Relaxed surfaces of CaCuO3 (Pnma)

Miller indices refer to the conventional cell with roughly a = 5.3 Å, b = 7.5 Å, c = 5.2 Å. A slab's termination, or an adsorbate's site, needn't be the most stable one. Unless it was free, the lattice is the bulk crystal's, which may come from another functional.

A (101) slab (12 Ca, 12 Cu and 36 O atoms), relaxed in r2SCAN with the first 24 atoms held:
60
Lattice="7.4609 0 0 0 7.4899 0 0 0 26.2547" pbc="T T F"
O 1.865 5.374 11.241
O 5.596 1.554 11.316
O 4.004 3.726 11.255
O 7.187 3.726 11.255
Cu 0 1.856 11.544
Cu 3.73 1.856 11.544
Cu 0 5.601 11.544
Cu 3.73 5.601 11.544
O 1.865 2.158 11.771
O 5.596 5.828 11.846
O 0.273 7.476 11.832
O 3.457 7.476 11.832
Ca 5.596 3.857 13.221
Ca 5.596 0.174 13.283
O 4.004 2.14 13.419
O 7.187 2.14 13.419
O 0.273 5.307 13.413
O 3.457 5.307 13.413
Ca 1.865 7.273 13.549
Ca 1.865 3.59 13.611
O 1.865 1.619 14.986
O 4.004 7.46 15
O 7.187 7.46 15
O 5.596 5.288 15.061
O 0.271 3.736 6.89
O 3.611 0.026 7.543
O 5.671 5.612 7.719
Cu 0.035 5.255 7.825
Cu 3.699 5.573 7.763
Cu 3.868 1.811 7.874
Cu 7.363 2.418 7.968
O 3.546 3.648 7.996
O 1.801 5.646 8.082
O 5.68 1.954 8.225
O 0.477 1.643 9.476
Ca 5.541 0.009 9.568
Ca 5.472 3.98 9.599
O 3.412 1.571 9.681
O 3.928 5.838 9.721
O 7.181 5.849 9.658
Ca 2.019 3.604 9.83
Ca 1.897 7.263 9.83
Cu 0 1.853 15.236
Cu 3.744 5.572 15.235
Cu 3.738 1.859 15.29
Cu 7.451 5.591 15.265
O 0.234 3.695 15.545
O 1.895 5.811 15.523
O 5.614 2.041 15.566
O 3.508 3.726 15.66
Ca 5.608 0.046 16.764
Ca 5.66 3.865 16.908
Ca 1.921 0.06 16.953
O 7.286 5.767 17.125
O 3.61 1.622 17.151
Ca 1.779 3.954 17.166
O 0.094 1.514 17.283
O 4.095 5.758 17.257
O 7.43 2.638 18.086
O 2.994 5.755 18.114

A (101) slab (12 Ca, 12 Cu and 36 O atoms), relaxed in r2SCAN with the first 20 atoms held:
60
Lattice="7.4609 0 0 0 7.4899 0 0 0 24.8804" pbc="T T F"
O 1.865 1.619 11.255
O 5.596 5.288 11.33
O 4.004 7.46 11.269
O 7.187 7.46 11.269
Cu 0 1.845 11.558
Cu 3.73 1.845 11.558
Cu 0 5.59 11.558
Cu 3.73 5.59 11.558
O 0.273 3.72 11.846
O 3.457 3.72 11.846
O 1.865 5.892 11.785
O 5.596 2.072 11.861
Ca 5.596 0.101 13.235
Ca 5.596 3.908 13.297
O 0.273 1.551 13.427
O 3.457 1.551 13.427
O 4.004 5.874 13.433
O 7.187 5.874 13.433
Ca 1.865 3.517 13.563
Ca 1.865 7.324 13.625
O 3.957 3.746 7.532
O 7.234 3.746 7.532
O 1.865 5.733 7.459
O 5.596 1.661 7.571
Cu 0.018 1.914 7.776
Cu 3.712 1.914 7.776
Cu 0.035 5.583 7.773
Cu 3.695 5.583 7.773
O 0.081 0.015 8.023
O 3.649 0.015 8.023
O 5.596 5.764 8.013
O 1.865 1.955 8.12
Ca 5.596 3.849 9.431
Ca 5.596 0.148 9.503
O 3.987 2.129 9.734
O 7.205 2.129 9.734
O 0.272 5.34 9.71
O 3.459 5.34 9.71
Ca 1.865 7.312 9.669
Ca 1.865 3.57 9.859
O 5.596 1.619 15.06
O 3.926 3.705 15.052
O 7.266 3.705 15.052
O 1.865 5.363 15.07
Cu 3.733 1.827 15.288
Cu 7.458 1.827 15.288
Cu 3.746 5.586 15.299
Cu 7.445 5.586 15.299
O 0.174 7.448 15.547
O 3.556 7.448 15.547
O 1.865 1.972 15.552
O 5.596 5.718 15.64
Ca 5.596 3.686 16.789
Ca 5.596 0.165 16.859
Ca 1.865 3.797 16.895
Ca 1.865 7.369 17.013
O 3.916 1.97 17.173
O 7.275 1.97 17.173
O 0.2 5.449 17.187
O 3.531 5.449 17.187

A (110) slab (12 Ca, 12 Cu and 36 O atoms), relaxed in r2SCAN:
60
Lattice="5.2885 0 0 0 9.154 0 0 0 27.9759" pbc="T T F"
O 2.555 1.016 7.34
Ca 4.903 1.646 7.583
O 3.928 3.665 7.722
O 0.475 6.193 7.842
Cu 5.238 4.506 8.546
Cu 2.505 0.062 8.785
O 1.367 5.681 8.772
O 0.757 0.291 9.074
O 0.576 2.967 9.272
O 3.798 1.149 9.623
Ca 2.817 3.275 9.767
Ca 5.19 7.478 9.85
O 2.922 7.793 9.867
O 4.111 5.34 10.039
Cu 0.092 1.575 10.58
Cu 2.698 6.194 10.883
O 1.649 1.988 11.606
O 2.247 4.57 11.636
O 1.129 6.848 11.604
O 5.173 0.055 11.717
O 4.309 2.678 11.723
Ca 2.842 9.151 11.858
Ca 5.267 4.782 12.151
O 3.891 6.847 12.251
Cu 2.711 3.135 12.803
Cu 0.124 7.669 12.964
Ca 0.156 1.466 13.658
O 1.701 8.428 13.723
O 3.063 1.606 13.816
O 1.152 3.562 13.996
O 3.796 4.185 13.98
O 0.419 6.142 14.16
Ca 2.8 6.281 14.318
O 4.345 8.474 14.253
Cu 2.769 0.079 15.012
Cu 0.067 4.612 15.173
O 1.247 0.9 15.725
Ca 2.623 2.965 15.825
Ca 0.197 7.751 16.118
O 4.891 3.177 16.34
O 1.665 5.07 16.253
O 2.528 7.692 16.258
O 3.774 0.9 16.372
O 4.293 5.759 16.37
Cu 0.054 1.553 17.093
Cu 2.737 6.172 17.396
O 1.467 2.407 17.937
Ca 2.546 0.269 18.126
O 0.278 9.108 18.109
Ca 0.172 4.472 18.209
O 1.154 6.599 18.353
O 3.22 4.781 18.704
O 3.401 7.457 18.902
O 4.012 2.066 19.204
Cu 5.149 7.686 19.191
Cu 2.593 3.242 19.43
O 3.12 1.554 20.134
O 1.284 4.082 20.254
Ca 2.259 6.101 20.393
O 5.199 6.731 20.636

A (210) slab (20 Ca, 20 Cu and 60 O atoms), relaxed in r2SCAN with the first 38 atoms held:
100
Lattice="5.2885 0 0 0 15.8364 0 0 0 27.5137" pbc="T T F"
O 3.76 2.03 11.639
O 4.173 9.949 11.639
Ca 2.6 4.344 11.763
Ca 0.044 12.262 11.763
O 4.914 4.44 12.032
O 3.019 12.358 12.032
O 1.528 6.298 12.507
O 1.116 14.216 12.507
Cu 0 2.664 12.606
Cu 2.644 10.583 12.606
O 4.173 6.949 12.705
O 3.76 14.867 12.705
O 0.375 0.889 13.181
O 2.27 8.807 13.181
Ca 2.688 0.985 13.45
Ca 5.245 8.903 13.45
O 1.528 3.298 13.574
O 1.116 11.217 13.574
Cu 2.644 7.068 13.856
Cu 0 14.986 13.856
O 4.173 2.919 14.138
O 3.76 10.837 14.138
Ca 0.044 5.232 14.261
Ca 2.6 13.15 14.261
O 3.019 5.328 14.531
O 4.914 13.246 14.531
O 1.116 7.186 15.006
O 1.528 15.105 15.006
Cu 2.644 3.553 15.105
Cu 0 11.471 15.105
O 3.76 7.837 15.204
O 4.173 15.755 15.204
O 2.27 1.777 15.68
O 0.375 9.695 15.68
Ca 5.245 1.873 15.949
Ca 2.688 9.791 15.949
O 1.116 4.187 16.072
O 1.528 12.105 16.072
O 3.274 13.214 6.797
O 3.932 12.416 7.573
O 0.068 14.599 7.715
O 4.107 4.898 7.819
O 2.253 6.673 7.774
Cu 0.49 0.4 8.219
Cu 2.257 8.38 8.204
O 1.61 1.719 8.466
Ca 5.043 6.848 8.46
O 1.181 9.72 8.5
Ca 3.038 14.943 8.477
Cu 2.649 5.179 8.818
Cu 0.058 13.08 8.76
O 4.313 1.037 9.046
O 3.747 8.932 9.03
Ca 5.246 3.349 9.285
Ca 2.725 11.279 9.52
O 4.986 11.483 9.625
O 3.031 3.564 9.651
O 1.669 13.344 9.65
O 1.052 5.339 9.777
Cu 2.654 1.788 10.076
Cu 0.026 9.679 10.06
O 3.758 6.073 10.246
O 4.173 13.953 10.204
O 0.456 7.881 10.464
O 2.218 15.826 10.479
Ca 5.209 0.089 11.093
O 1.08 2.367 11.097
Ca 2.739 8.004 11.089
O 1.54 10.262 11.137
Cu 0.005 6.191 11.333
Cu 2.651 14.126 11.322
Cu 2.618 0.026 16.355
Cu 0.041 7.954 16.372
O 3.757 3.788 16.625
O 4.145 11.682 16.63
Ca 0.055 13.992 16.729
Ca 2.571 6.032 16.766
O 4.899 6.231 17.026
O 3.023 14.137 17.002
O 1.118 0.116 17.488
O 1.586 8.045 17.515
Cu 0.005 4.422 17.601
Cu 2.637 12.355 17.602
O 3.614 0.787 18.103
O 4.508 8.777 18.079
O 0.377 2.615 18.161
O 2.316 10.542 18.312
Ca 2.636 3.003 18.388
Ca 0.001 11.025 18.417
O 1.417 5.024 18.618
O 1.197 12.972 18.585
Cu 2.798 8.824 18.7
Cu 5.24 1.004 18.873
O 4.125 4.769 18.953
O 3.8 12.812 18.95
Ca 5.276 6.79 19.22
Ca 2.442 14.795 19.171
O 3.033 7.52 19.799
O 0.218 15.504 20.154
O 1.138 0.71 20.308

A (121) slab (16 Ca, 16 Cu and 48 O atoms), relaxed in r2SCAN with the first 32 atoms held:
80
Lattice="7.4899 0 0 -0.0216 10.5718 0 0 0 25.5871" pbc="T T F"
O 0.008 9.216 11.268
Ca 7.367 6.7 11.528
Ca 3.56 6.656 11.572
O 0.014 3.521 11.676
Cu 1.889 3.918 11.666
Cu 5.634 3.918 11.666
O 3.764 4.316 11.656
Cu 1.878 9.204 11.666
Cu 5.623 9.204 11.666
Ca 3.9 1.137 11.804
Ca 0.217 1.181 11.76
O 3.748 9.193 12.063
O 5.871 0.163 12.774
O 2.183 2.401 12.791
O 5.936 5.396 12.827
O 1.595 7.682 12.796
O 1.576 10.359 13.148
O 5.35 2.782 13.183
O 1.662 5.02 13.201
O 5.917 8.073 13.179
O 3.764 6.563 13.911
Ca 3.633 4.047 14.171
Ca 7.316 4.003 14.215
O 3.77 0.868 14.319
Cu 1.9 1.265 14.309
Cu 5.644 1.265 14.309
O 0.03 1.663 14.299
Cu 1.889 6.551 14.309
Cu 5.634 6.551 14.309
Ca 0.145 9.056 14.447
Ca 3.951 9.1 14.403
O 0.014 6.54 14.706
O 5.194 9.893 7.113
O 6.042 0.321 7.397
O 5.692 8.676 7.536
O 1.813 5.123 7.984
O 2.026 10.105 8.014
O 2.23 2.608 8.103
O 5.776 2.865 8.064
O 3.857 6.471 8.837
O -0.001 6.957 8.84
Cu 2.001 0.965 9.005
Ca 0.185 3.801 9.035
Ca 4.023 4.114 8.951
Cu 1.834 6.503 9.039
Ca 3.765 8.986 9.039
Ca 0.058 9.337 8.953
Cu 5.756 1.405 9.076
Cu 5.696 6.627 9.075
O 0.088 1.244 9.37
O 2.287 2.702 9.546
O 5.277 10.428 10.026
O 5.933 5.06 10.07
O 2.107 8.003 10.153
O 5.195 2.477 10.474
O 5.381 7.766 10.514
O 2.2 0.177 10.59
O 1.615 5.339 10.551
O 5.379 5.034 15.389
O 2.115 8.084 15.382
O 2.145 2.612 15.591
O 5.924 10.449 15.578
O 2.164 5.43 15.829
O 5.379 7.696 15.805
O 1.709 0.091 16.126
O 5.494 2.405 16.081
Ca 3.704 1.196 16.649
Ca 0.012 1.495 16.569
Cu 1.982 3.922 16.884
Cu 5.666 9.179 16.918
O 0.127 3.866 16.953
Cu 5.569 4.031 16.992
Ca 0.087 6.47 17.027
Ca 3.825 6.497 17.026
Cu 1.913 9.035 17.019
O 7.426 8.878 17.246
O 3.877 9.489 17.25
O 3.679 3.799 17.516
O 5.686 5.504 17.978
O 2 7.544 17.98

A (010) slab (24 Ca, 24 Cu and 72 O atoms), relaxed in r2SCAN with the first 48 atoms held:
120
Lattice="5.2885 0 0 0 15.9113 0 0 0 29.9418" pbc="T T F"
O 3.76 1.528 11.787
O 4.173 4.18 11.787
O 3.76 6.832 11.787
O 4.173 9.484 11.787
O 3.76 12.136 11.787
O 4.173 14.788 11.787
Ca 5.245 0.233 13.379
O 0.375 2.599 13.379
Ca 2.688 2.884 13.379
O 2.27 5.251 13.379
Ca 5.245 5.536 13.379
O 0.375 7.902 13.379
Ca 2.688 8.188 13.379
O 2.27 10.554 13.379
Ca 5.245 10.84 13.379
O 0.375 13.206 13.379
Ca 2.688 13.492 13.379
O 2.27 15.858 13.379
O 3.76 1.528 14.971
O 4.173 4.18 14.971
O 3.76 6.832 14.971
O 4.173 9.484 14.971
O 3.76 12.136 14.971
O 4.173 14.788 14.971
Cu 2.644 0 15.244
Cu 0 2.652 15.244
Cu 2.644 5.304 15.244
Cu 0 7.956 15.244
Cu 2.644 10.608 15.244
Cu 0 13.259 15.244
O 1.116 1.124 15.518
O 1.528 3.776 15.518
O 1.116 6.428 15.518
O 1.528 9.079 15.518
O 1.116 11.731 15.518
O 1.528 14.383 15.518
O 3.019 0.053 17.11
Ca 2.6 2.419 17.11
O 4.914 2.705 17.11
Ca 0.044 5.071 17.11
O 3.019 5.357 17.11
Ca 2.6 7.723 17.11
O 4.914 8.009 17.11
Ca 0.044 10.375 17.11
O 3.019 10.661 17.11
Ca 2.6 13.027 17.11
O 4.914 13.313 17.11
Ca 0.044 15.679 17.11
O 3.813 1.41 7.352
O 4.145 4.224 7.55
O 3.51 6.781 7.507
O 4.081 9.345 7.602
O 1.197 11.366 7.557
Cu 5.144 2.651 7.72
Cu 2.57 5.186 7.699
O 1.936 14.433 7.71
Cu 2.56 0.218 7.784
Cu 5.088 7.708 7.752
O 1.433 3.712 7.939
O 0.974 6.264 7.937
Cu 2.52 10.156 7.879
O 1.031 1.204 8.037
Cu 0.862 13.044 7.964
O 1.293 8.787 8.058
O 5.11 13.468 9.387
O 3.071 10.893 9.511
O 2.996 0.028 9.636
Ca 2.541 2.521 9.649
Ca 5.263 5.032 9.636
Ca 2.496 7.539 9.615
Ca 0.02 10.23 9.597
O 4.89 2.64 9.68
O 2.896 5.204 9.671
O 4.83 7.847 9.699
Ca 0.032 15.857 9.752
Ca 2.856 13.261 9.886
O 1.529 9.083 11.143
O 1.143 11.758 11.109
O 1.092 6.398 11.247
O 1.139 1.183 11.275
O 1.505 3.775 11.278
O 1.513 14.446 11.26
Cu 2.658 0.038 11.529
Cu 5.256 2.664 11.525
Cu 2.642 5.29 11.52
Cu 5.263 7.944 11.514
Cu 2.641 10.611 11.462
Cu 0.046 13.265 11.496
O 1.187 6.454 18.748
O 1.11 1.081 18.788
O 1.484 3.778 18.756
O 1.523 9.071 18.793
O 1.134 11.704 18.804
O 1.529 14.368 18.789
Cu 2.652 10.559 18.949
Cu 5.286 2.619 18.977
Cu 2.665 5.268 18.957
Cu 5.288 7.932 18.985
Cu 5.281 13.24 18.995
Cu 2.643 15.885 18.954
O 4.127 4.092 19.206
O 3.867 6.717 19.156
O 3.782 12.035 19.235
O 3.749 1.466 19.251
O 4.097 9.384 19.313
O 4.106 14.732 19.32
Ca 0.096 5.41 20.552
Ca 2.569 7.893 20.557
Ca 2.601 13.347 20.641
Ca 5.239 0.258 20.677
Ca 2.615 2.887 20.653
Ca 5.249 10.806 20.664
O 0.243 2.655 20.85
O 2.463 5.305 20.854
O 0.213 7.829 20.863
O 0.242 13.198 20.863
O 2.318 10.389 20.996
O 2.307 15.764 21.018
O 3.091 0.7 21.774
O 3.105 11.217 21.773
